Relaxed point defects in Ag2CdSnTe4 (I-4)

Each is one defect in a periodic cell, named by the atoms that it adds and removes. Nearby atoms may have rearranged, and its site needn't be the most stable one. Unless it was free, the lattice is the bulk crystal's, which may come from another functional.

One Te vacancy (Ag12Cd6Sn6Te23, charge -2), loosely relaxed in r2SCAN+rVV10:
47
Lattice="3.2328 -9.6984 -6.3763 3.2328 9.6984 -6.3763 9.6984 -3.2328 6.3763" pbc="T T T"
Te 7.666 -1.244 -10.997
Ag 6.281 3.331 -9.625
Ag 6.313 -3.105 -9.384
Te 8.097 -4.794 -8.023
Te 11.336 -1.646 -7.97
Te 4.821 4.881 -7.957
Te 4.856 -1.696 -7.549
Sn 6.732 0.354 -6.771
Sn 6.469 -6.428 -6.446
Ag 9.638 -3.18 -6.358
Ag 3.29 3.232 -6.296
Sn 6.245 6.519 -6.058
Sn 13.029 -0.234 -6.045
Te 8.058 4.612 -4.951
Te 8.037 -1.457 -4.898
Te 11.096 1.586 -4.934
Te 8.161 -7.967 -4.804
Te 11.349 -4.779 -4.768
Te 4.89 1.501 -4.85
Te 4.885 -4.943 -4.669
Te 15.044 -2.06 -4.578
Cd 6.674 -9.856 -3.418
Cd 6.374 -2.953 -3.273
Ag 3.328 -0.162 -3.339
Ag 9.435 6.36 -3.349
Ag 9.862 -6.474 -3.171
Ag 9.679 -0.077 -3.178
Cd 6.446 3.085 -3.17
Cd 12.735 3.096 -3.243
Cd 13.12 -3.422 -2.997
Te 8.221 -4.649 -1.839
Te 1.771 1.656 -1.831
Te 11.171 4.868 -1.702
Te 11.406 -1.563 -1.613
Te 11.199 -8.181 -1.484
Te 4.683 -1.656 -1.46
Te 8.111 1.524 -1.506
Ag 6.919 -6.04 0.022
Sn 9.752 -3.169 -0.04
Ag 6.42 -0.095 0.022
Sn 9.681 3.257 0.023
Ag 12.813 -6.667 0.152
Te 11.209 -4.884 1.614
Te 8.044 -1.709 1.629
Te 11.363 1.712 1.615
Cd 9.629 0.095 3.161
Ag 9.761 -3.191 5.882

One Sn vacancy (Ag12Cd6Sn5Te24, charge -4), relaxed in r2SCAN+rVV10:
47
Lattice="3.2328 -9.6984 -6.3763 3.2328 9.6984 -6.3763 9.6984 -3.2328 6.3763" pbc="T T T"
Ag 6.434 -0.011 -12.632
Ag 6.257 -3.168 -9.446
Te 8.046 -4.783 -7.953
Te 11.313 -1.624 -7.999
Te 4.921 4.825 -7.961
Te 5.074 -1.43 -7.743
Te 7.869 1.413 -7.735
Ag 3.366 -3.15 -6.516
Ag 9.545 3.136 -6.465
Sn 6.443 -6.416 -6.375
Sn 12.933 -0.034 -6.373
Ag 9.593 -3.087 -6.251
Ag 3.36 3.148 -6.262
Te 7.882 -1.405 -4.99
Te 5.022 1.41 -5.009
Te 8.117 -8.074 -4.854
Te 4.826 -4.845 -4.753
Te 11.279 -4.82 -4.82
Te 11.276 1.56 -4.781
Te 8.046 4.839 -4.757
Te 14.561 -1.543 -4.674
Te 4.837 8.022 -4.681
Cd 6.717 -3.176 -3.309
Ag 9.658 -0.248 -3.313
Ag 3.307 0.205 -3.299
Cd 6.195 3.124 -3.283
Ag 9.681 -6.44 -3.216
Ag 9.674 6.44 -3.194
Cd 6.355 -9.478 -3.081
Ag 3.449 -6.553 -3.064
Cd 13.048 -3.434 -3.055
Te 4.816 -1.62 -1.711
Te 8.146 1.585 -1.747
Te 11.302 -8.028 -1.571
Te 11.355 -1.589 -1.594
Te 11.292 4.851 -1.556
Te 8.075 -4.924 -1.516
Te 1.613 1.566 -1.549
Ag 6.487 -0.009 -0.144
Sn 3.258 -3.177 0.01
Sn 9.744 -3.233 -0.041
Sn 9.62 3.192 -0.008
Te 11.35 1.639 1.548
Te 11.373 -4.804 1.596
Te 8.054 -1.647 1.565
Cd 9.725 -6.489 3.175
Cd 9.711 0.013 3.187

One Sn vacancy (Ag12Cd6Sn5Te24, charge -2), relaxed in r2SCAN+rVV10:
47
Lattice="3.2328 -9.6984 -6.3763 3.2328 9.6984 -6.3763 9.6984 -3.2328 6.3763" pbc="T T T"
Ag 6.462 0.005 -12.637
Ag 6.291 -3.144 -9.432
Ag 6.676 3.141 -9.424
Te 8.047 -4.794 -7.987
Te 11.295 -1.607 -8.018
Te 4.917 4.789 -7.955
Te 5.04 -1.458 -7.711
Te 7.855 1.413 -7.673
Ag 3.336 -3.167 -6.47
Ag 9.597 3.133 -6.491
Sn 6.453 -6.436 -6.389
Sn 12.942 -0.042 -6.382
Ag 9.625 -3.112 -6.325
Ag 3.283 3.168 -6.314
Te 7.967 -1.382 -4.964
Te 4.956 1.401 -5.007
Te 8.114 -8.063 -4.834
Te 4.821 -4.872 -4.758
Te 11.251 -4.844 -4.829
Te 11.291 1.577 -4.8
Te 8.072 4.831 -4.776
Te 14.568 -1.553 -4.675
Te 4.835 8.041 -4.67
Cd 6.612 -3.124 -3.327
Ag 9.687 -0.154 -3.274
Ag 3.323 0.148 -3.257
Cd 6.268 3.109 -3.31
Ag 9.688 -6.453 -3.185
Ag 9.667 6.44 -3.192
Cd 6.339 -9.44 -3.083
Cd 13.056 -3.467 -3.107
Te 4.804 -1.612 -1.653
Te 8.14 1.583 -1.699
Te 11.307 -8.038 -1.57
Te 8.05 -4.887 -1.585
Te 11.357 -1.624 -1.628
Te 1.625 1.56 -1.575
Te 11.315 4.876 -1.568
Ag 6.482 -0.002 -0.093
Sn 3.233 -3.199 0.033
Sn 9.716 -3.246 -0.042
Sn 9.658 3.217 -0.027
Te 11.367 -4.806 1.589
Te 8.049 -1.655 1.568
Te 11.366 1.658 1.581
Cd 9.731 -6.487 3.17
Cd 9.705 0.003 3.177

One Sn vacancy (Ag12Cd6Sn5Te24, charge -3, atomic moments summing to 0.7 μB), relaxed in r2SCAN+rVV10:
47
Lattice="3.2328 -9.6984 -6.3763 3.2328 9.6984 -6.3763 9.6984 -3.2328 6.3763" pbc="T T T"
Ag 6.454 -0.001 -12.633
Ag 6.277 -3.152 -9.433
Ag 6.691 3.138 -9.419
Te 8.044 -4.797 -7.979
Te 11.306 -1.611 -8.015
Te 4.923 4.805 -7.961
Te 5.05 -1.443 -7.725
Te 7.863 1.402 -7.698
Ag 3.347 -3.164 -6.492
Ag 9.578 3.138 -6.499
Sn 6.45 -6.428 -6.379
Sn 12.941 -0.043 -6.375
Ag 9.612 -3.105 -6.315
Ag 3.308 3.159 -6.307
Te 7.93 -1.398 -4.969
Te 4.984 1.407 -5.001
Te 8.115 -8.068 -4.839
Te 4.819 -4.864 -4.759
Te 11.259 -4.83 -4.823
Te 11.285 1.575 -4.801
Te 8.068 4.835 -4.774
Te 14.571 -1.545 -4.67
Te 4.836 8.033 -4.673
Cd 6.632 -3.143 -3.315
Ag 9.673 -0.178 -3.295
Ag 3.314 0.165 -3.272
Cd 6.255 3.118 -3.297
Ag 9.685 -6.449 -3.195
Ag 9.673 6.438 -3.191
Cd 6.344 -9.456 -3.079
Cd 13.056 -3.451 -3.087
Te 4.802 -1.614 -1.669
Te 8.144 1.583 -1.71
Te 11.302 -8.037 -1.571
Te 8.06 -4.893 -1.564
Te 11.352 -1.61 -1.621
Te 1.62 1.564 -1.563
Te 11.307 4.864 -1.56
Ag 6.481 -0.006 -0.108
Sn 3.238 -3.192 0.03
Sn 9.726 -3.237 -0.042
Sn 9.644 3.209 -0.014
Te 11.367 -4.807 1.588
Te 8.053 -1.65 1.57
Te 11.362 1.649 1.568
Cd 9.728 -6.49 3.173
Cd 9.708 0.008 3.184

One Sn vacancy (Ag12Cd6Sn5Te24, charge -1, atomic moments summing to 0.7 μB), relaxed in r2SCAN+rVV10:
47
Lattice="3.2328 -9.6984 -6.3763 3.2328 9.6984 -6.3763 9.6984 -3.2328 6.3763" pbc="T T T"
Ag 6.477 0.003 -12.65
Ag 6.304 -3.176 -9.414
Cd 9.566 0.185 -9.422
Ag 6.618 3.184 -9.433
Te 8.058 -4.812 -7.974
Te 11.307 -1.631 -7.99
Te 4.889 4.811 -7.957
Te 5.084 -1.449 -7.697
Te 7.846 1.473 -7.689
Ag 3.353 -3.164 -6.488
Ag 9.618 3.161 -6.491
Sn 6.468 -6.468 -6.384
Sn 12.946 -0.047 -6.365
Ag 9.642 -3.141 -6.304
Ag 3.28 3.173 -6.309
Te 7.983 -1.372 -4.988
Te 4.956 1.409 -5.02
Te 8.093 -8.086 -4.781
Te 4.822 -4.885 -4.767
Te 11.263 -4.864 -4.798
Te 11.286 1.586 -4.809
Te 8.075 4.85 -4.789
Te 14.577 -1.581 -4.677
Te 4.807 8.037 -4.663
Cd 6.596 -3.108 -3.35
Ag 9.679 -0.129 -3.276
Ag 3.311 0.126 -3.275
Cd 6.301 3.118 -3.327
Ag 9.697 -6.471 -3.167
Ag 9.672 6.439 -3.197
Cd 13.05 -3.462 -3.075
Te 4.807 -1.597 -1.655
Te 8.123 1.578 -1.687
Te 11.316 -8.057 -1.558
Te 8.05 -4.875 -1.614
Te 11.344 -1.611 -1.632
Te 1.636 1.55 -1.595
Te 11.314 4.886 -1.572
Sn 9.699 -3.231 -0.05
Ag 6.464 0.012 -0.069
Sn 3.224 -3.188 0.025
Sn 9.663 3.219 -0.036
Te 11.375 -4.807 1.547
Te 8.042 -1.649 1.568
Te 11.366 1.658 1.581
Cd 9.72 -6.464 3.149
Cd 9.706 -0.003 3.169

One interstitial Te atom (Ag12Cd6Sn6Te25, charge -2), loosely relaxed in r2SCAN+rVV10:
49
Lattice="3.2328 -9.6984 -6.3763 3.2328 9.6984 -6.3763 9.6984 -3.2328 6.3763" pbc="T T T"
Ag 6.576 3.043 -9.626
Ag 6.494 -3.252 -9.501
Cd 9.719 -0.037 -9.529
Te 11.51 -1.634 -8.055
Te 5.08 4.861 -8.138
Te 8.074 -4.9 -7.975
Te 4.894 -1.554 -8.029
Te 8.055 1.522 -7.867
Ag 10.054 -3.484 -6.665
Ag 3.448 3.36 -6.591
Ag 3.317 -3.282 -6.514
Sn 6.519 -6.483 -6.328
Ag 16.068 -3.355 -6.292
Sn 6.443 -0.118 -6.228
Ag 9.482 3.03 -6.052
Te 8.182 -1.894 -4.935
Te 4.667 1.572 -4.901
Te 4.831 -4.901 -4.778
Te 8.151 -8.075 -4.724
Te 14.509 -1.686 -4.747
Te 11.343 1.443 -4.733
Te 4.856 8.004 -4.747
Te 8.02 4.903 -4.623
Te 12.686 -6.317 -4.473
Te 10.427 -4.324 -4.092
Ag 9.6 -0.206 -3.34
Cd 6.333 3.037 -3.238
Cd 6.5 -3.278 -3.126
Cd 12.745 -3.124 -3.077
Ag 3.213 -0.017 -3.143
Ag 9.252 -6.521 -2.745
Te 8.141 1.52 -1.781
Te 11.346 -8.075 -1.745
Te 11.469 4.718 -1.653
Te 4.894 -1.543 -1.553
Te 11.216 -1.398 -1.445
Te 1.669 1.463 -1.388
Te 7.801 -4.849 -1.159
Sn 8.785 4.138 -0.707
Sn 9.817 -9.674 -0.034
Sn 3.29 -3.223 0.003
Sn 9.701 -3.181 0.044
Ag 6.574 0.111 -0.025
Te 11.441 -4.826 1.48
Te 8.117 -1.543 1.62
Te 11.632 1.429 1.639
Cd 9.796 -6.484 3.034
Ag 6.713 -3.314 3.162
Cd 9.966 -0.117 3.211

One interstitial Te atom (Ag12Cd6Sn6Te25, charge -1, atomic moments summing to 0.7 μB), loosely relaxed in r2SCAN+rVV10:
49
Lattice="3.2328 -9.6984 -6.3763 3.2328 9.6984 -6.3763 9.6984 -3.2328 6.3763" pbc="T T T"
Ag 6.584 -3.274 -9.494
Cd 9.694 -0.031 -9.535
Te 11.473 -1.656 -8.065
Te 4.872 -1.609 -8.071
Te 5.01 4.89 -8.102
Te 8.118 -4.922 -7.945
Te 8.035 1.554 -7.902
Ag 10.132 -3.565 -6.615
Ag 3.428 3.328 -6.555
Ag 3.291 -3.251 -6.472
Sn 6.506 -6.486 -6.306
Ag 16.028 -3.373 -6.308
Sn 6.431 -0.12 -6.312
Ag 9.496 3.076 -6.119
Te 8.19 -1.868 -5.019
Te 4.679 1.524 -4.91
Te 4.839 -4.871 -4.774
Te 11.296 1.459 -4.751
Te 4.846 8.015 -4.772
Te 8.147 -8.067 -4.706
Te 14.549 -1.642 -4.747
Te 8.013 4.907 -4.665
Te 12.766 -6.433 -4.436
Te 10.566 -4.327 -4.055
Ag 9.575 -0.214 -3.362
Cd 6.324 3.057 -3.294
Ag 3.319 -6.566 -3.218
Cd 6.546 -3.26 -3.167
Ag 3.219 -0.031 -3.141
Cd 12.827 -3.028 -3.029
Ag 9.348 -6.55 -2.77
Te 8.128 1.558 -1.802
Te 11.352 4.8 -1.694
Te 11.337 -8.132 -1.643
Te 4.919 -1.552 -1.579
Te 11.183 -1.369 -1.445
Te 1.691 1.428 -1.364
Te 7.857 -4.853 -1.229
Sn 8.822 4.051 -0.595
Ag 6.528 0.167 -0.052
Sn 9.754 -9.715 -0.005
Sn 3.292 -3.204 -0.017
Sn 9.691 -3.176 0.05
Te 11.393 -4.824 1.525
Te 8.106 -1.49 1.568
Te 11.682 1.336 1.76
Cd 9.726 -6.489 3.057
Ag 6.666 -3.238 3.061
Cd 9.913 -0.177 3.287

One interstitial Ag atom (Ag13Cd6Sn6Te24, charge +1), relaxed in r2SCAN+rVV10:
49
Lattice="3.2328 -9.6984 -6.3763 3.2328 9.6984 -6.3763 9.6984 -3.2328 6.3763" pbc="T T T"
Ag 6.591 -3.145 -9.475
Ag 6.458 3.29 -9.513
Te 11.307 -1.605 -7.97
Te 8.051 1.645 -7.985
Te 8.095 -4.81 -7.92
Te 4.872 -1.674 -7.921
Te 4.835 4.801 -7.903
Sn 6.497 -6.481 -6.37
Ag 3.239 -3.306 -6.364
Sn 6.464 0.023 -6.384
Sn 12.905 0.012 -6.371
Ag 9.721 3.154 -6.368
Ag 9.667 -3.136 -6.344
Te 4.724 1.582 -4.863
Te 8.108 4.865 -4.854
Te 8.166 -8.107 -4.848
Te 4.859 -4.904 -4.773
Te 11.234 -4.804 -4.758
Te 14.638 -1.515 -4.818
Te 4.819 8.092 -4.82
Te 8.094 -1.523 -4.737
Te 11.26 1.536 -4.725
Cd 6.297 3.328 -3.373
Cd 13.128 -3.311 -3.329
Cd 6.468 -9.661 -3.227
Ag 9.669 -6.489 -3.226
Cd 6.471 -3.226 -3.19
Ag 3.285 -0.046 -3.172
Cd 12.932 3.178 -3.174
Ag 9.549 6.385 -3.11
Ag 9.683 -0.01 -3.027
Te 8.067 1.78 -1.67
Te 11.259 -8.045 -1.594
Te 8.07 -4.946 -1.611
Te 11.314 -1.794 -1.65
Te 4.884 -1.578 -1.555
Te 1.702 1.597 -1.633
Te 11.341 4.932 -1.624
Sn 9.722 -3.42 0.009
Sn 3.226 -3.205 -0.019
Ag 6.667 -0.017 -0.023
Ag 9.704 -0.002 0.004
Ag 12.715 0.021 -0.019
Ag 0.026 0.064 -0.042
Sn 9.662 3.411 -0.025
Te 11.396 -4.905 1.643
Te 8.099 -1.776 1.642
Te 11.29 1.798 1.635
Cd 9.696 0.011 3.253

One interstitial Cd atom (Ag12Cd7Sn6Te24, charge +1, atomic moments summing to 0.7 μB), relaxed in r2SCAN+rVV10:
49
Lattice="3.2328 -9.6984 -6.3763 3.2328 9.6984 -6.3763 9.6984 -3.2328 6.3763" pbc="T T T"
Ag 6.608 -3.171 -9.455
Te 4.867 -1.674 -7.951
Te 11.303 -1.587 -7.988
Te 8.034 1.645 -7.979
Te 8.134 -4.827 -7.915
Te 4.802 4.792 -7.914
Ag 3.248 -9.642 -6.392
Sn 6.538 -6.489 -6.359
Ag 3.284 -3.346 -6.395
Ag 9.684 -3.12 -6.373
Sn 6.454 0.007 -6.388
Sn 12.891 0.015 -6.364
Sn 6.43 6.472 -6.395
Ag 9.694 3.116 -6.33
Te 4.698 1.549 -4.88
Te 8.104 4.871 -4.851
Te 8.175 -8.112 -4.806
Te 4.881 -4.92 -4.773
Te 8.081 -1.554 -4.767
Te 14.65 -1.492 -4.82
Te 4.804 8.075 -4.807
Te 11.16 -4.7 -4.685
Te 11.263 1.536 -4.696
Cd 13.149 -3.3 -3.362
Cd 6.245 3.337 -3.443
Cd 6.44 -9.658 -3.225
Ag 9.672 -6.468 -3.206
Cd 6.487 -3.245 -3.188
Ag 3.305 -0.081 -3.162
Cd 12.936 3.215 -3.18
Ag 9.55 6.456 -3.175
Ag 3.225 -6.391 -3.128
Ag 9.626 -0.009 -3.067
Te 7.991 1.779 -1.691
Te 11.408 5.065 -1.746
Te 11.251 -8.047 -1.588
Te 8.032 -4.982 -1.579
Te 11.276 -1.8 -1.647
Te 1.758 1.535 -1.564
Te 4.882 -1.621 -1.547
Cd 9.693 0.091 -0.076
Sn 9.736 -3.499 0.014
Ag 6.606 -0.017 -0.031
Ag 12.731 0.002 -0.006
Sn 9.677 3.547 -0.028
Te 11.455 -4.943 1.62
Te 8.181 -1.73 1.617
Te 11.301 1.704 1.704
Cd 9.759 -0.021 3.401

One interstitial Sn atom (Ag12Cd6Sn7Te24, charge +1, atomic moments summing to 0.7 μB), loosely relaxed in r2SCAN+rVV10:
49
Lattice="3.2328 -9.6984 -6.3763 3.2328 9.6984 -6.3763 9.6984 -3.2328 6.3763" pbc="T T T"
Ag 6.449 0.039 -12.624
Ag 6.338 -3.359 -9.671
Ag 6.43 3.229 -9.557
Cd 9.61 -0.097 -9.474
Te 4.928 -1.629 -8.074
Te 8.046 -4.777 -8.021
Te 8.036 1.659 -7.965
Te 4.84 4.832 -7.977
Te 11.341 -1.661 -7.931
Ag 3.342 -3.21 -6.489
Sn 6.487 -6.337 -6.369
Ag 9.617 -3.211 -6.407
Sn 6.429 0.013 -6.398
Sn 6.421 6.454 -6.374
Sn 12.867 -0.004 -6.304
Ag 9.635 3.201 -6.324
Te 4.765 -4.862 -4.784
Te 11.24 -4.844 -4.84
Te 8.069 -1.576 -4.813
Te 4.788 1.611 -4.83
Te 8.045 4.867 -4.771
Te 4.778 7.999 -4.757
Te 7.992 -8.035 -4.712
Te 14.51 -1.593 -4.733
Te 11.276 1.634 -4.735
Ag 3.206 0.022 -3.261
Cd 12.856 -3.264 -3.157
Cd 6.443 -3.222 -3.234
Ag 9.62 0.032 -3.239
Cd 6.411 3.193 -3.181
Ag 9.574 -6.325 -3.046
Te 11.622 5.243 -1.957
Te 4.737 -1.629 -1.655
Te 11.245 -1.543 -1.659
Te 8.155 1.674 -1.583
Te 11.278 -8.09 -1.527
Te 7.987 -4.805 -1.491
Te 1.784 1.497 -1.414
Sn 10.031 3.572 -0.254
Ag 6.288 -0.049 -0.089
Ag 12.912 -0.025 -0.066
Sn 9.731 -3.193 -0.044
Te 11.444 -4.8 1.43
Te 11.237 1.505 1.542
Te 8.082 -1.59 1.559
Sn 7.954 1.665 1.564
Cd 9.844 -6.423 3.062
Ag 6.363 -3.157 3.078
Cd 9.845 -0.183 3.41

Te in place of one Ag atom (Ag11Cd6Sn6Te25, charge +3), relaxed in r2SCAN+rVV10:
48
Lattice="3.2328 -9.6984 -6.3763 3.2328 9.6984 -6.3763 9.6984 -3.2328 6.3763" pbc="T T T"
Ag 6.475 -3.272 -9.562
Te 6.448 3.234 -9.537
Te 8.058 -4.818 -7.957
Te 4.902 -1.695 -7.974
Te 11.346 -1.667 -7.992
Te 4.727 4.924 -7.858
Te 8.201 1.517 -7.799
Sn 6.522 -6.545 -6.436
Ag 9.717 -3.243 -6.413
Sn 6.351 -0.052 -6.275
Te 4.917 -4.72 -4.914
Te 14.48 -1.709 -4.91
Te 8.15 -8.039 -4.781
Te 11.304 -4.855 -4.822
Te 8.101 -1.632 -4.823
Te 11.245 1.522 -4.77
Te 4.802 8.012 -4.781
Te 4.801 1.623 -4.731
Te 8.123 4.844 -4.749
Cd 6.526 -9.755 -3.302
Ag 9.727 -6.425 -3.219
Ag 9.631 -0.061 -3.188
Ag 3.21 0.012 -3.184
Cd 12.859 -3.32 -3.074
Cd 6.534 -3.174 -3.057
Cd 6.482 3.223 -3.129
Te 11.311 -8.04 -1.654
Te 8.151 -4.891 -1.586
Te 11.269 -1.582 -1.598
Te 4.823 -1.53 -1.589
Te 1.624 1.595 -1.613
Te 8.126 1.569 -1.592
Te 11.295 4.885 -1.572
Sn 9.643 -9.605 -0.112
Ag 12.825 -6.402 -0.054
Sn 9.683 -3.205 0.012
Ag 12.87 -0.062 0.043
Ag 0.077 -0.042 -0.044
Ag 6.495 0.009 0.001
Sn 9.697 3.219 -0.008
Ag 6.551 -6.406 0.056
Sn 3.348 -3.181 0.063
Te 11.341 -4.787 1.593
Te 8.042 -1.636 1.594
Te 11.359 1.659 1.582
Cd 9.597 -6.385 3.053
Cd 9.712 -0.005 3.136
Ag 6.49 -3.246 3.175

Te in place of one Ag atom (Ag11Cd6Sn6Te25, charge +1), loosely relaxed in r2SCAN+rVV10:
48
Lattice="3.2328 -9.6984 -6.3763 3.2328 9.6984 -6.3763 9.6984 -3.2328 6.3763" pbc="T T T"
Ag 6.358 -3.288 -9.659
Te 8.156 -4.703 -8.079
Te 11.397 -1.618 -8.051
Te 4.867 -1.657 -8.027
Te 8.011 1.641 -8.005
Te 4.789 4.8 -7.973
Ag 3.24 -3.158 -6.365
Ag 9.787 -3.172 -6.434
Sn 6.454 -0.029 -6.417
Sn 6.54 6.284 -6.444
Sn 6.65 -6.259 -6.35
Te 3.858 -9.105 -5.992
Te 8.113 -1.616 -4.856
Te 8.138 -8.032 -4.814
Te 11.223 -4.93 -4.843
Te 4.84 -4.828 -4.812
Te 4.794 1.537 -4.826
Te 11.199 1.624 -4.752
Te 8.148 4.779 -4.76
Te 14.393 -1.366 -4.675
Te 5.022 7.88 -4.717
Ag 3.278 -0.147 -3.257
Cd 6.508 -9.612 -3.173
Ag 9.684 -6.473 -3.16
Ag 3.268 -6.346 -3.154
Cd 12.856 -3.332 -3.234
Cd 6.5 -3.216 -3.203
Ag 9.642 -0.038 -3.208
Cd 6.44 3.151 -3.212
Cd 12.8 3.288 -3.114
Ag 9.736 6.262 -3.071
Te 1.932 1.842 -1.764
Te 8.085 -4.885 -1.596
Te 4.819 -1.647 -1.571
Te 11.26 -1.627 -1.641
Te 7.973 1.433 -1.606
Te 11.293 -8.008 -1.541
Te 11.253 4.803 -1.345
Ag 6.447 -6.501 -0.052
Sn 9.559 3.092 -0.053
Sn 9.573 -9.591 -0.046
Sn 9.682 -3.245 -0.012
Ag 12.881 -0.069 -0.024
Ag 6.431 -0.119 0.076
Te 11.26 -4.863 1.61
Te 7.992 -1.777 1.649
Te 11.251 1.549 1.556
Cd 9.509 0.021 3.134

Ag in place of one Te atom (Ag13Cd6Sn6Te23, charge +1), relaxed in r2SCAN+rVV10:
48
Lattice="3.2328 -9.6984 -6.3763 3.2328 9.6984 -6.3763 9.6984 -3.2328 6.3763" pbc="T T T"
Ag 6.376 -3.227 -9.491
Te 8.041 -4.841 -7.993
Te 4.975 -1.55 -7.869
Te 4.734 4.848 -7.949
Te 11.215 -1.592 -7.839
Ag 9.478 0.586 -6.943
Sn 6.8 0.208 -6.585
Sn 6.431 -6.475 -6.434
Ag 3.311 -3.191 -6.358
Ag 9.575 -3.316 -6.27
Ag 3.238 3.148 -6.302
Te 4.939 1.503 -4.892
Te 8.148 -7.976 -4.811
Te 4.872 -4.879 -4.777
Te 11.316 -4.87 -4.768
Te 7.967 -1.664 -4.757
Te 14.559 -1.691 -4.796
Te 7.995 4.868 -4.797
Te 4.749 8.019 -4.77
Te 11.276 1.447 -4.746
Ag 2.821 -6.082 -3.551
Cd 6.625 -9.822 -3.468
Ag 3.273 0.001 -3.31
Ag 9.739 -6.441 -3.168
Ag 9.603 -0.164 -3.172
Cd 6.385 3.155 -3.193
Cd 12.823 3.356 -3.161
Ag 9.538 6.521 -3.223
Cd 12.935 -3.295 -3.076
Cd 6.411 -3.247 -3.069
Te 1.665 1.551 -1.661
Te 11.351 -8.012 -1.597
Te 8.115 -4.9 -1.576
Te 4.781 -1.538 -1.577
Te 8.128 1.58 -1.635
Te 11.154 4.961 -1.584
Te 11.279 -1.612 -1.538
Sn 3.184 -3.212 -0.054
Ag 0.036 -0.017 -0.069
Sn 9.815 -9.687 -0.014
Sn 9.66 -3.222 0.036
Ag 6.484 0.024 -0.025
Sn 9.675 3.205 0.015
Ag 6.668 -6.302 0.269
Te 11.303 -4.847 1.582
Te 8.009 -1.625 1.623
Te 11.367 1.647 1.579
Cd 9.723 0.005 3.166

Ag in place of one Te atom (Ag13Cd6Sn6Te23, charge -1), loosely relaxed in r2SCAN+rVV10:
48
Lattice="3.2328 -9.6984 -6.3763 3.2328 9.6984 -6.3763 9.6984 -3.2328 6.3763" pbc="T T T"
Ag 6.383 -3.08 -9.631
Te 11.164 -1.367 -8.276
Te 8.073 -4.715 -8.051
Te 5.136 4.567 -8.064
Te 4.94 -1.569 -7.839
Ag 8.034 2.34 -7.338
Ag 9.802 -3.055 -6.553
Sn 6.573 -6.434 -6.476
Ag 3.289 -3.247 -6.374
Sn 6.473 6.387 -6.37
Sn 6.505 0.321 -6.319
Ag 3.422 3.243 -6.322
Ag 3.285 9.454 -6.233
Te 8.088 -8.124 -4.894
Te 11.274 -4.802 -4.897
Te 8.024 -1.644 -4.872
Te 8.065 4.591 -4.894
Te 4.904 -4.928 -4.828
Te 14.554 -1.714 -4.766
Te 11.295 1.33 -4.77
Te 5.077 8.058 -4.618
Te 4.571 1.445 -4.549
Ag 3.593 -6.86 -3.365
Ag 9.762 -6.576 -3.372
Cd 6.493 -3.26 -3.198
Cd 12.951 2.95 -3.151
Cd 6.304 3.103 -3.152
Cd 5.931 -8.737 -3.056
Cd 12.911 -3.347 -3.091
Ag 9.607 -0.279 -3.138
Ag 9.475 6.33 -3.124
Ag 2.962 -0.16 -2.919
Te 8.29 -4.864 -1.688
Te 11.318 -8.038 -1.604
Te 4.85 -1.667 -1.552
Te 8.145 1.555 -1.637
Te 11.351 4.791 -1.649
Te 11.363 -1.593 -1.482
Te 1.513 1.625 -1.446
Sn 9.73 -9.836 -0.134
Ag 6.599 -0.095 -0.02
Sn 9.701 3.229 -0.019
Sn 9.765 -3.26 0.068
Ag 7.045 -6.25 0.259
Te 11.376 1.656 1.558
Te 11.31 -4.973 1.657
Te 8.031 -1.769 1.679
Cd 9.707 -0.001 3.151

Ag in place of one Te atom (Ag13Cd6Sn6Te23, charge -3), loosely relaxed in r2SCAN+rVV10:
48
Lattice="3.2328 -9.6984 -6.3763 3.2328 9.6984 -6.3763 9.6984 -3.2328 6.3763" pbc="T T T"
Te 8.219 -1.014 -10.543
Ag 6.474 -2.901 -9.597
Te 11.206 -1.436 -8.349
Te 8.111 -4.771 -8.181
Te 5.049 4.518 -8.004
Te 4.705 -1.704 -7.816
Ag 7.336 2.71 -7.684
Ag 9.751 -3.077 -6.626
Sn 6.397 0.286 -6.572
Sn 6.648 -6.461 -6.494
Sn 12.907 -0.23 -6.528
Ag 3.323 3.135 -6.28
Ag 3.434 9.377 -6.3
Sn 6.294 6.351 -5.889
Te 11.307 -4.784 -4.965
Te 8.033 -1.541 -4.984
Te 5.079 -4.824 -4.852
Te 14.579 -1.823 -4.939
Te 11.3 1.405 -4.916
Te 8.383 4.452 -4.944
Te 8.078 -8.093 -4.785
Te 4.694 1.433 -4.554
Ag 3.085 -6.288 -3.832
Ag 9.79 -6.462 -3.371
Cd 6.549 3.13 -3.282
Ag 9.617 -0.105 -3.248
Cd 13.023 2.871 -3.233
Ag 9.62 6.261 -3.152
Cd 12.932 -3.308 -3.138
Cd 6.573 -3.067 -3.119
Ag 3.152 -0.177 -2.884
Cd 6.022 -8.537 -2.581
Te 8.227 -4.884 -1.66
Te 11.256 -8.112 -1.623
Te 11.311 -1.571 -1.572
Te 11.469 4.702 -1.637
Te 8.12 1.496 -1.515
Te 1.582 1.627 -1.495
Te 4.762 -1.821 -1.38
Ag 6.656 -6.852 -0.446
Sn 9.76 -3.282 0.014
Sn 9.753 3.199 -0.027
Ag 12.834 -6.629 0.091
Ag 6.422 -0.119 0.055
Te 11.464 1.725 1.613
Te 11.326 -4.907 1.698
Te 8.092 -1.748 1.662
Cd 9.764 0.029 3.135
